Relaxed structures: I-43d Sc4C3(110) on Pm-3m BaSnO3(110)

2 cells of Sc4C3(110) on 3 of BaSnO3(110), with [001] along [1-11]; the film is strained by −0.7% and −0.7% in the plane and +0.6% along its normal. The learned potential PET-MAD placed the film on the substrate, for up to three pairs of terminations. DFT then relaxed up to 6 Å on each side of the interface, with the rest of the substrate held and the rest of the film rigid, and the same atoms of each slab alone.

The interface (21 Ba, 54 C, 63 O, 72 Sc and 21 Sn atoms), relaxed in r2SCAN+rVV10:
231
Lattice="4.1233 5.8312 0 -8.2465 5.8312 0 0 0 57.6" pbc="T T F"
O -6.184 4.471 6.807
O -2.061 4.47 6.807
O 2.063 4.471 6.807
Ba -4.122 5.684 7.815
Ba 0.001 5.684 7.815
Ba -4.122 11.515 7.815
O 0.001 2.621 7.959
O -4.122 8.452 7.959
O 0.001 8.452 7.959
Sn -2.06 2.974 8.056
Sn 2.063 2.974 8.056
Sn -2.06 8.805 8.056
O -6.185 7.136 9.254
O -2.061 7.136 9.254
O 2.062 7.136 9.254
O -2.065 4.23 9.627
O 2.058 4.23 9.627
O -2.065 10.061 9.627
O -0.001 0.017 10.886
Ba -0.002 2.889 10.937
Sn -6.185 5.826 10.89
O -4.124 5.848 10.886
Sn -2.062 5.826 10.89
O -0.001 5.848 10.886
Sn 2.061 5.826 10.89
Ba -4.126 8.72 10.937
Ba -0.003 8.72 10.937
O -2.062 1.458 12.359
O -6.185 4.373 12.359
O -2.062 4.373 12.359
O 2.062 4.373 12.359
O -6.185 7.289 12.359
O -2.062 7.289 12.359
Ba 0 0 13.817
O -4.123 2.916 13.817
Sn -2.062 2.916 13.817
O 0 2.916 13.817
Sn 2.062 2.916 13.817
Ba -4.123 5.831 13.817
Ba 0 5.831 13.817
O -4.123 8.747 13.817
Sn -2.062 8.747 13.817
O -2.062 1.458 15.275
O -6.185 4.373 15.275
O -2.062 4.373 15.275
O 2.062 4.373 15.275
O -6.185 7.289 15.275
O -2.062 7.289 15.275
O 0 0 16.732
Ba -4.123 2.916 16.732
Ba 0 2.916 16.732
Sn -6.185 5.831 16.732
O -4.123 5.831 16.732
Sn -2.062 5.831 16.732
O 0 5.831 16.732
Sn 2.062 5.831 16.732
Ba -4.123 8.747 16.732
O -2.062 1.458 18.19
O -6.185 4.373 18.19
O -2.062 4.373 18.19
O 2.062 4.373 18.19
O -6.185 7.289 18.19
O -2.062 7.289 18.19
Ba 0 0 19.648
O -4.123 2.916 19.648
Sn -2.062 2.916 19.648
O 0 2.916 19.648
Sn 2.062 2.916 19.648
Ba -4.123 5.831 19.648
Ba 0 5.831 19.648
O -4.123 8.747 19.648
Sn -2.062 8.747 19.648
O -2.062 1.458 21.106
O -6.185 4.373 21.106
O -2.062 4.373 21.106
O 2.062 4.373 21.106
O -6.185 7.289 21.106
O -2.062 7.289 21.106
Ba 0.026 2.933 22.4
Ba -4.101 2.905 22.543
Ba -4.127 8.734 22.534
Sn -6.174 5.821 22.559
O -0.005 5.821 22.631
Sn 2.048 5.825 22.574
O -4.145 5.927 22.567
Sn -2.058 5.858 22.567
O -4.11 11.611 22.597
O -2.345 4.41 23.907
O 2.064 4.394 24.136
O -6.194 7.269 24.055
O 2.106 7.256 24.055
O -6.141 4.364 24.184
O -2.055 7.29 24.15
Sn -1.607 3.04 25.297
Ba -4.133 11.628 25.368
Ba -4.1 5.75 25.463
Sn 1.918 2.858 25.565
Sn -2.004 8.698 25.642
O -3.605 3.008 25.941
Ba 0.269 5.968 25.863
O -4.195 8.861 25.936
O -1.557 1.621 27.065
O -2.147 5.679 27.115
Sc -2.992 2.845 27.942
O 0.404 3.967 27.977
O -7.81 5.529 28.037
Sc -4.441 9.451 27.995
C -2.727 5.147 28.293
Sc -0.049 1.855 28.395
Sc -2.085 7.24 28.524
C 1.613 3.775 28.684
C -0.06 7.447 29.237
C -6.228 8.331 29.241
Sc -0.362 5.037 29.767
Sc -6.704 5.185 29.819
C -3.186 8.898 29.766
C -1.223 2.982 30.088
Sc -3.239 4.56 30.276
Sc -4.604 7.321 30.428
Sc 2.739 4.306 30.637
Sc 1.661 7.167 30.649
Sc -1.315 8.182 31.025
Sc 0.599 2.34 31.189
C -0.002 0.161 31.253
C -2.002 6.035 31.274
C -5.16 4.984 31.582
C 0.971 4.904 31.744
C -5.248 8.249 32.342
C -3.195 2.322 32.482
Sc -1.485 3.779 32.481
Sc -3.472 9.608 32.538
Sc -0.241 6.346 33.029
Sc -6.355 6.358 32.974
Sc -3.276 6.408 33.01
Sc 2.902 6.392 33.097
Sc -4.495 3.791 33.499
Sc 1.66 3.794 33.578
C -0.079 2.39 33.683
C -2.141 8.221 33.683
C -2.144 4.929 34.305
C -4.206 10.76 34.305
C -5.232 6.026 34.924
C 0.953 6.026 34.924
Sc -2.443 2.316 35.069
Sc -4.505 8.148 35.069
Sc 0.652 1.424 35.583
Sc -0.38 4.34 35.579
Sc -1.409 7.255 35.583
Sc -2.442 10.171 35.579
Sc -3.478 5.233 36.092
Sc 2.707 5.233 36.092
C -4.198 3.108 36.238
C 1.987 3.108 36.238
C -1.116 2.007 36.858
C -3.178 7.838 36.858
C -7.29 5.3 37.485
C -1.105 5.3 37.485
Sc -5.535 6.693 37.631
Sc 0.65 6.693 37.631
Sc -2.249 3.481 38.136
Sc 0.843 3.483 38.142
Sc -4.31 9.312 38.136
Sc -1.219 9.314 38.142
Sc -0.379 0.859 38.649
Sc -2.441 6.69 38.649
C -4.202 5.305 38.8
C 1.982 5.305 38.8
C -6.267 7.845 39.422
C -0.083 7.845 39.422
C -1.109 3.11 40.041
C -3.171 8.941 40.041
Sc -6.567 5.232 40.186
Sc -0.382 5.232 40.186
Sc -3.471 4.34 40.7
Sc 2.714 4.34 40.7
Sc -4.504 7.256 40.697
Sc 1.681 7.256 40.697
Sc 0.646 2.318 41.209
Sc -1.416 8.149 41.209
C -0.074 0.192 41.355
C -2.136 6.024 41.355
C -5.239 4.922 41.975
C 0.946 4.922 41.975
C -3.166 2.384 42.602
C -5.228 8.215 42.602
Sc -1.411 3.777 42.748
Sc -3.473 9.608 42.748
Sc -6.372 6.396 43.253
Sc -3.28 6.398 43.259
Sc -0.187 6.396 43.253
Sc 2.904 6.398 43.259
Sc -4.502 3.775 43.766
Sc 1.682 3.775 43.766
C -0.079 2.39 43.918
C -2.141 8.221 43.918
C -2.144 4.929 44.54
C -4.206 10.76 44.54
C -5.232 6.026 45.158
C 0.953 6.026 45.158
Sc -2.443 2.316 45.303
Sc -4.505 8.148 45.303
Sc 0.641 1.408 45.848
Sc -0.347 4.354 45.77
Sc -1.42 7.239 45.848
Sc -2.409 10.186 45.77
Sc -3.458 5.237 46.285
Sc 2.727 5.237 46.285
C -4.201 3.102 46.48
C 1.984 3.102 46.48
C -1.158 1.901 47.197
C -3.22 7.732 47.197
C -7.373 5.401 47.496
C -1.188 5.401 47.496
Sc -5.524 6.681 47.865
Sc 0.661 6.681 47.865
Sc -2.187 3.596 48.29
Sc -4.249 9.427 48.29
Sc 0.799 3.394 48.42
Sc -1.262 9.225 48.42
Sc -0.368 0.696 48.996
Sc -2.43 6.527 48.996
C -4.239 5.082 49.261
C 1.946 5.082 49.261
C -6.445 7.645 49.643
C -0.26 7.645 49.643
C -1.374 3.977 50.273
C -3.436 9.808 50.273
Sc -6.101 5.565 50.471
Sc 0.084 5.565 50.471
Sc -3.392 3.561 50.781
Sc -5.454 9.393 50.781

The strained slab of I-43d Sc4C3(110) alone (54 C and 72 Sc atoms), relaxed in r2SCAN+rVV10:
126
Lattice="4.1233 5.8312 0 -8.2465 5.8312 0 0 0 35.84" pbc="T T F"
Sc -4.855 9.04 6.477
Sc -0.086 2.366 6.641
Sc -3.403 3.329 6.617
Sc -2.398 6.844 7.203
C -4.072 5.343 7.289
C 1.44 3.633 7.373
C -0.157 7.397 7.689
C -6.265 8.121 7.793
C -1.528 3.206 8.009
C -3.293 8.841 8.047
Sc -6.546 5.117 8.225
Sc -0.245 5.112 8.313
Sc -4.629 7.193 8.92
Sc 1.714 7.266 8.912
Sc 2.78 4.261 9.115
Sc -3.369 4.449 9.129
Sc -1.341 8.185 9.422
Sc 0.61 2.332 9.493
C 0.001 0.169 9.697
C -2.074 6.09 9.678
C -5.354 4.843 10.205
C 0.935 4.887 10.23
C -3.139 2.416 10.827
C -5.199 8.235 10.863
Sc -3.42 9.653 11.033
Sc -1.379 3.825 11.068
Sc -6.37 6.401 11.483
Sc -0.165 6.433 11.483
Sc 2.925 6.424 11.53
Sc -3.251 6.475 11.544
Sc -4.503 3.803 12.023
Sc 1.699 3.784 12.048
C -0.057 2.411 12.182
C -2.119 8.243 12.182
C -2.122 4.951 12.804
C -4.184 10.782 12.804
C -5.21 6.047 13.423
C 0.974 6.047 13.423
Sc -2.421 2.338 13.568
Sc -4.483 8.169 13.568
Sc 0.674 1.446 14.082
Sc -0.358 4.362 14.079
Sc -1.387 7.277 14.082
Sc -2.42 10.193 14.079
Sc -3.456 5.255 14.591
Sc 2.729 5.255 14.591
C -4.176 3.13 14.737
C 2.009 3.129 14.737
C -1.094 2.028 15.357
C -3.156 7.859 15.357
C -7.268 5.321 15.984
C -1.083 5.321 15.984
Sc -5.513 6.715 16.13
Sc 0.672 6.715 16.13
Sc -2.227 3.502 16.635
Sc 0.865 3.504 16.641
Sc -4.288 9.334 16.635
Sc -1.197 9.336 16.641
Sc -0.357 0.881 17.148
Sc -2.419 6.712 17.148
C -4.181 5.327 17.299
C 2.004 5.327 17.299
C -6.246 7.866 17.921
C -0.061 7.866 17.921
C -1.087 3.131 18.54
C -3.149 8.963 18.54
Sc -6.545 5.253 18.685
Sc -0.36 5.253 18.685
Sc -3.449 4.361 19.199
Sc 2.736 4.361 19.199
Sc -4.482 7.277 19.196
Sc 1.703 7.277 19.196
Sc 0.668 2.339 19.708
Sc -1.394 8.17 19.708
C -0.052 0.214 19.854
C -2.114 6.045 19.854
C -5.217 4.944 20.474
C 0.968 4.944 20.474
C -3.144 2.406 21.101
C -5.206 8.237 21.101
Sc -1.389 3.799 21.247
Sc -3.451 9.63 21.247
Sc -6.35 6.418 21.752
Sc -3.259 6.42 21.758
Sc -0.165 6.418 21.752
Sc 2.926 6.42 21.758
Sc -4.481 3.796 22.266
Sc 1.704 3.796 22.266
C -0.057 2.411 22.417
C -2.119 8.243 22.417
C -2.122 4.951 23.039
C -4.184 10.782 23.039
C -5.21 6.047 23.657
C 0.974 6.047 23.657
Sc -2.421 2.338 23.802
Sc -4.483 8.169 23.802
Sc 0.663 1.429 24.347
Sc -0.325 4.376 24.269
Sc -1.398 7.261 24.347
Sc -2.387 10.207 24.269
Sc -3.436 5.258 24.784
Sc 2.749 5.258 24.784
C -4.179 3.123 24.979
C 2.006 3.123 24.979
C -1.136 1.923 25.697
C -3.198 7.754 25.697
C -7.351 5.422 25.995
C -1.166 5.422 25.995
Sc -5.502 6.703 26.364
Sc 0.683 6.703 26.364
Sc -2.165 3.618 26.789
Sc -4.227 9.449 26.789
Sc 0.821 3.416 26.919
Sc -1.24 9.247 26.919
Sc -0.347 0.718 27.495
Sc -2.408 6.549 27.495
C -4.218 5.103 27.76
C 1.967 5.103 27.76
C -6.423 7.667 28.142
C -0.238 7.667 28.142
C -1.352 3.998 28.772
C -3.414 9.829 28.772
Sc -6.079 5.586 28.97
Sc 0.106 5.586 28.97
Sc -3.37 3.583 29.28
Sc -5.432 9.414 29.28

The interface (21 Ba, 54 C, 63 O, 72 Sc and 21 Sn atoms), relaxed in r2SCAN+rVV10:
231
Lattice="4.1233 5.8312 0 -8.2465 5.8312 0 0 0 57.6" pbc="T T F"
O -6.184 4.471 6.575
O -2.061 4.47 6.575
O 2.063 4.471 6.575
Ba -4.122 5.684 7.584
Ba 0.001 5.684 7.584
Ba -4.122 11.515 7.584
O 0.001 2.621 7.728
O -4.122 8.452 7.728
O 0.001 8.452 7.728
Sn -2.06 2.974 7.825
Sn 2.063 2.974 7.825
Sn -2.06 8.805 7.825
O -6.185 7.136 9.023
O -2.061 7.136 9.023
O 2.062 7.136 9.023
O -2.065 4.23 9.396
O 2.058 4.23 9.396
O -2.065 10.061 9.396
O -0.001 0.017 10.655
Ba -0.002 2.889 10.705
Sn -6.185 5.826 10.659
O -4.124 5.848 10.655
Sn -2.062 5.826 10.659
O -0.001 5.848 10.655
Sn 2.061 5.826 10.659
Ba -4.126 8.72 10.705
Ba -0.003 8.72 10.705
O -2.062 1.458 12.128
O -6.185 4.373 12.128
O -2.062 4.373 12.128
O 2.062 4.373 12.128
O -6.185 7.289 12.128
O -2.062 7.289 12.128
Ba 0 0 13.585
O -4.123 2.916 13.585
Sn -2.062 2.916 13.585
O 0 2.916 13.585
Sn 2.062 2.916 13.585
Ba -4.123 5.831 13.585
Ba 0 5.831 13.585
O -4.123 8.747 13.585
Sn -2.062 8.747 13.585
O -2.062 1.458 15.043
O -6.185 4.373 15.043
O -2.062 4.373 15.043
O 2.062 4.373 15.043
O -6.185 7.289 15.043
O -2.062 7.289 15.043
O 0 0 16.501
Ba -4.123 2.916 16.501
Ba 0 2.916 16.501
Sn -6.185 5.831 16.501
O -4.123 5.831 16.501
Sn -2.062 5.831 16.501
O 0 5.831 16.501
Sn 2.062 5.831 16.501
Ba -4.123 8.747 16.501
O -2.062 1.458 17.959
O -6.185 4.373 17.959
O -2.062 4.373 17.959
O 2.062 4.373 17.959
O -6.185 7.289 17.959
O -2.062 7.289 17.959
Ba 0 0 19.417
O -4.123 2.916 19.417
Sn -2.062 2.916 19.417
O 0 2.916 19.417
Sn 2.062 2.916 19.417
Ba -4.123 5.831 19.417
Ba 0 5.831 19.417
O -4.123 8.747 19.417
Sn -2.062 8.747 19.417
O -2.062 1.458 20.874
O -6.185 4.373 20.874
O -2.062 4.373 20.874
O 2.062 4.373 20.874
O -6.185 7.289 20.874
O -2.062 7.289 20.874
Ba -4.117 8.75 22.213
Ba -4.052 2.869 22.321
Ba -0.065 2.914 22.348
Sn -6.194 5.844 22.322
O -0.003 5.757 22.342
Sn 2.063 5.822 22.326
O -4.11 11.625 22.325
Sn -2.048 5.793 22.377
O -4.123 5.888 22.424
O -2.114 4.254 23.798
O -6.152 4.37 23.756
O 2.102 4.388 23.827
O 2.071 7.224 23.761
O -1.834 7.195 23.907
O -6.361 7.25 23.883
O -4.082 8.311 24.93
Sn -2.168 8.783 25.144
Sn -5.99 8.814 25.212
Ba -0.054 0.223 25.265
Ba -4.196 5.723 25.255
Ba 0.075 5.936 25.379
Sn -2.079 2.996 25.588
O 0.313 3.009 25.812
O -0.256 8.744 25.785
O -2.121 4.875 26.458
O -2.467 10.013 26.707
O 2.654 4.136 26.866
Sc 1.008 3.069 27.86
Sc -0.99 9.087 27.989
Sc -3.885 10.478 28.28
Sc -1.796 5.025 28.405
C -7.16 6.826 28.546
C -0.881 7.048 28.767
C -0.302 3.752 29.473
C -2.408 9.55 29.616
C -3.536 4.926 29.906
Sc -0.673 1.252 30.006
C 2.703 4.942 30.102
Sc -2.776 7.183 30.076
Sc -5.766 6 30.194
Sc 0.456 6.054 30.297
Sc 1.52 3.126 30.708
Sc -0.561 8.954 30.74
Sc -1.729 4.043 31.155
Sc -3.798 9.917 31.233
C -2.382 1.885 31.408
C -4.521 7.709 31.389
C -7.538 6.614 31.831
C -1.384 6.627 31.858
C 0.725 4.036 32.606
Sc -3.802 5.543 32.6
Sc 2.381 5.535 32.589
C -5.422 4.023 32.668
Sc -0.472 2.234 33.131
Sc -5.643 8.1 33.209
Sc -2.532 8.071 33.158
Sc 0.558 8.099 33.211
Sc -6.817 5.479 33.639
Sc -0.646 5.473 33.626
C -2.403 4.1 33.821
C -4.465 9.931 33.821
C -4.468 6.639 34.443
C 1.717 6.639 34.443
C 0.69 1.904 35.062
C -1.372 7.736 35.062
Sc -4.767 4.026 35.207
Sc 1.417 4.026 35.207
Sc -1.672 3.134 35.721
Sc -2.704 6.05 35.717
Sc 3.48 6.05 35.717
Sc -3.733 8.965 35.721
Sc -5.802 6.943 36.23
Sc 0.383 6.943 36.23
C -6.522 4.818 36.376
C -0.337 4.818 36.376
C -3.44 3.717 36.996
C -5.502 9.548 36.996
C -1.367 1.178 37.623
C -3.429 7.01 37.623
Sc 0.388 2.572 37.769
Sc -1.674 8.403 37.769
Sc -4.573 5.191 38.274
Sc -1.481 5.193 38.28
Sc 1.612 5.191 38.274
Sc -3.543 11.024 38.28
Sc -2.703 2.569 38.787
Sc -4.765 8.4 38.787
C -6.527 7.015 38.938
C -0.342 7.015 38.938
C -0.345 3.723 39.56
C -2.407 9.555 39.56
C -3.433 4.82 40.179
C 2.752 4.82 40.179
Sc -0.644 1.111 40.324
Sc -2.706 6.942 40.324
Sc 1.419 3.135 40.835
Sc -5.795 6.05 40.838
Sc 0.39 6.05 40.838
Sc -0.643 8.966 40.835
Sc -1.678 4.028 41.347
Sc -3.74 9.859 41.347
C -2.398 1.902 41.493
C -4.46 7.733 41.493
C -7.563 6.632 42.113
C -1.378 6.632 42.113
C -5.49 4.094 42.74
C 0.694 4.094 42.74
Sc -3.735 5.487 42.886
Sc 2.449 5.487 42.886
Sc -0.449 2.275 43.391
Sc -5.605 8.108 43.397
Sc -2.511 8.106 43.391
Sc 0.58 8.108 43.397
Sc -6.827 5.485 43.904
Sc -0.642 5.485 43.904
C -2.403 4.1 44.056
C -4.465 9.931 44.056
C -4.468 6.639 44.678
C 1.717 6.639 44.678
C 0.69 1.904 45.296
C -1.372 7.736 45.296
Sc -4.767 4.026 45.441
Sc 1.417 4.026 45.441
Sc -1.679 3.113 45.949
Sc -2.702 6.034 45.895
Sc 3.483 6.034 45.895
Sc -3.741 8.944 45.949
C -6.574 4.858 46.507
C -0.389 4.858 46.507
Sc -5.74 6.937 46.458
Sc 0.445 6.937 46.458
C -3.45 3.669 47.232
C -5.512 9.5 47.232
C -1.385 1.138 47.742
C -3.447 6.969 47.742
Sc 0.404 2.496 47.995
Sc -1.658 8.327 47.995
Sc -1.494 5.26 48.342
Sc -3.555 11.091 48.342
Sc -4.565 5.229 48.777
Sc 1.62 5.229 48.777
Sc -2.549 2.56 49.039
Sc -4.61 8.391 49.039
C -6.481 7.011 49.336
C -0.296 7.011 49.336
C -0.3 3.781 49.668
C -2.361 9.612 49.668
C -3.264 4.304 50.337
C 2.921 4.304 50.337
Sc 1.336 2.871 50.808
Sc -0.726 8.702 50.808
Sc -1.399 4.99 51.012
Sc -3.46 10.821 51.012

The strained slab of I-43d Sc4C3(110) alone (54 C and 72 Sc atoms), relaxed in r2SCAN+rVV10:
126
Lattice="4.1233 5.8312 0 -8.2465 5.8312 0 0 0 36" pbc="T T F"
Sc 1.284 3.161 6.571
Sc -0.771 9 6.577
Sc -1.644 4.996 6.745
Sc -3.708 10.824 6.748
C -7.019 6.965 7.203
C -0.832 6.968 7.204
C -0.273 3.72 7.865
C -2.334 9.552 7.868
C -3.407 4.797 8.141
C 2.779 4.799 8.148
Sc -0.689 1.245 8.482
Sc -2.752 7.077 8.48
Sc -5.727 6.026 8.779
Sc 0.459 6.027 8.778
Sc 1.527 3.067 9.21
Sc -0.537 8.896 9.213
Sc -1.733 4.007 9.55
Sc -3.793 9.838 9.554
C -2.402 1.852 9.813
C -4.463 7.682 9.813
C -7.568 6.607 10.277
C -1.383 6.608 10.276
C -5.429 4.047 10.998
C 0.756 4.047 10.996
Sc -3.755 5.531 11.105
Sc 2.43 5.531 11.105
Sc -0.44 2.245 11.586
Sc -2.501 8.075 11.587
Sc -5.587 8.085 11.672
Sc 0.599 8.086 11.674
Sc -6.821 5.469 12.062
Sc -0.636 5.469 12.06
C -2.379 4.087 12.267
C -4.44 9.918 12.267
C -4.444 6.626 12.889
C 1.741 6.626 12.889
C 0.715 1.891 13.508
C -1.347 7.723 13.508
Sc -4.743 4.013 13.653
Sc 1.442 4.013 13.653
Sc -1.647 3.121 14.167
Sc -2.68 6.037 14.164
Sc 3.505 6.037 14.164
Sc -3.709 8.952 14.167
Sc -5.777 6.93 14.676
Sc 0.408 6.93 14.676
C -6.497 4.805 14.822
C -0.312 4.805 14.822
C -3.415 3.704 15.442
C -5.477 9.535 15.442
C -1.342 1.165 16.069
C -3.404 6.997 16.069
Sc 0.412 2.559 16.215
Sc -1.649 8.39 16.215
Sc -4.548 5.178 16.72
Sc -1.457 5.18 16.726
Sc 1.637 5.178 16.72
Sc -3.518 11.011 16.726
Sc -2.679 2.556 17.233
Sc -4.74 8.387 17.233
C -6.502 7.002 17.384
C -0.317 7.002 17.384
C -0.32 3.71 18.006
C -2.382 9.542 18.006
C -3.408 4.807 18.625
C 2.776 4.807 18.625
Sc -0.619 1.098 18.77
Sc -2.681 6.929 18.77
Sc 1.443 3.122 19.281
Sc -5.77 6.037 19.284
Sc 0.415 6.037 19.284
Sc -0.618 8.953 19.281
Sc -1.654 4.015 19.793
Sc -3.715 9.846 19.793
C -2.374 1.889 19.939
C -4.435 7.72 19.939
C -7.539 6.619 20.559
C -1.354 6.619 20.559
C -5.466 4.081 21.186
C 0.719 4.081 21.186
Sc -3.711 5.474 21.332
Sc 2.474 5.474 21.332
Sc -0.425 2.262 21.837
Sc -5.58 8.095 21.843
Sc -2.486 8.093 21.837
Sc 0.605 8.095 21.843
Sc -6.802 5.472 22.351
Sc -0.617 5.472 22.351
C -2.379 4.087 22.502
C -4.44 9.918 22.502
C -4.444 6.626 23.124
C 1.741 6.626 23.124
C 0.715 1.891 23.743
C -1.347 7.723 23.743
Sc -4.743 4.013 23.888
Sc 1.442 4.013 23.888
Sc -2.677 6.021 24.341
Sc 3.508 6.021 24.341
Sc -1.654 3.1 24.396
Sc -3.716 8.931 24.396
Sc -5.716 6.924 24.904
Sc 0.469 6.924 24.904
C -6.549 4.845 24.953
C -0.364 4.845 24.953
C -3.426 3.656 25.678
C -5.487 9.487 25.678
C -1.36 1.125 26.188
C -3.422 6.956 26.188
Sc 0.428 2.483 26.441
Sc -1.633 8.314 26.441
Sc -1.469 5.247 26.788
Sc -3.531 11.078 26.788
Sc -4.54 5.215 27.223
Sc 1.645 5.215 27.223
Sc -2.524 2.547 27.486
Sc -4.585 8.379 27.486
C -6.456 6.998 27.782
C -0.271 6.998 27.782
C -0.275 3.768 28.114
C -2.336 9.599 28.114
C -3.24 4.291 28.783
C 2.945 4.291 28.783
Sc 1.361 2.858 29.254
Sc -0.701 8.689 29.254
Sc -1.374 4.977 29.458
Sc -3.435 10.808 29.458
